Relaxed structures: Fm-3m AgCl(100) on F-43m InAs(100)

5 cells of AgCl(100) on 4 of InAs(100), with [031] along [01-1]; the film is strained by −1.0% and −1.0% in the plane and +1.2% along its normal. The learned potential PET-MAD placed the film on the substrate, for up to three pairs of terminations. DFT then relaxed up to 6 Å on each side of the interface, with the rest of the substrate held and the rest of the film rigid, and the same atoms of each slab alone.

The strained slab of Fm-3m AgCl(100) alone (40 Ag and 40 Cl atoms), relaxed in r2SCAN+rVV10:
80
Lattice="0 8.6093 0 -8.6093 0 0 0 0 33.6" pbc="T T F"
Cl -8.235 1.634 6.959
Cl -4.791 3.355 6.963
Cl -1.351 5.074 6.956
Cl -6.515 6.801 6.953
Cl -3.07 8.519 6.959
Ag -5.689 0.843 7.339
Ag -2.244 2.558 7.326
Ag -7.413 4.29 7.341
Ag -3.971 6.007 7.336
Ag -0.525 7.729 7.336
Ag -7.88 0.944 9.674
Ag -4.435 2.667 9.681
Ag -0.992 4.389 9.67
Ag -6.156 6.108 9.668
Ag -2.712 7.835 9.679
Cl -5.302 0.09 9.912
Cl -1.858 1.818 9.911
Cl -7.024 3.535 9.912
Cl -3.579 5.261 9.912
Cl -0.133 6.978 9.91
Ag -5.306 0.1 12.632
Cl -7.888 0.961 12.632
Ag -1.862 1.822 12.632
Cl -4.445 2.683 12.632
Ag -7.027 3.544 12.632
Cl -1.001 4.405 12.632
Ag -3.584 5.266 12.632
Cl -6.166 6.127 12.632
Ag -0.14 6.987 12.632
Cl -2.723 7.848 12.632
Cl -5.306 0.1 15.416
Ag -7.888 0.961 15.416
Cl -1.862 1.822 15.416
Ag -4.445 2.683 15.416
Cl -7.027 3.544 15.416
Ag -1.001 4.405 15.416
Cl -3.584 5.266 15.416
Ag -6.166 6.127 15.416
Cl -0.14 6.987 15.416
Ag -2.723 7.848 15.416
Ag -5.306 0.1 18.2
Cl -7.888 0.961 18.2
Ag -1.862 1.822 18.2
Cl -4.445 2.683 18.2
Ag -7.027 3.544 18.2
Cl -1.001 4.405 18.2
Ag -3.584 5.266 18.2
Cl -6.166 6.127 18.2
Ag -0.14 6.987 18.2
Cl -2.723 7.848 18.2
Cl -5.306 0.1 20.984
Ag -7.888 0.961 20.984
Cl -1.862 1.822 20.984
Ag -4.445 2.683 20.984
Cl -7.027 3.544 20.984
Ag -1.001 4.405 20.984
Cl -3.584 5.266 20.984
Ag -6.166 6.127 20.984
Cl -0.14 6.987 20.984
Ag -2.723 7.848 20.984
Cl -7.85 0.98 23.723
Cl -4.406 2.702 23.723
Cl -0.963 4.424 23.723
Cl -6.128 6.146 23.723
Cl -2.685 7.868 23.723
Ag -5.271 0.117 23.873
Ag -1.827 1.839 23.873
Ag -6.992 3.561 23.873
Ag -3.549 5.282 23.873
Ag -0.105 7.004 23.873
Ag -7.866 0.976 26.434
Ag -4.422 2.698 26.434
Ag -0.979 4.42 26.434
Ag -6.144 6.142 26.434
Ag -2.701 7.864 26.434
Cl -5.28 0.119 26.673
Cl -1.837 1.841 26.673
Cl -7.002 3.563 26.673
Cl -3.559 5.285 26.673
Cl -0.115 7.007 26.673
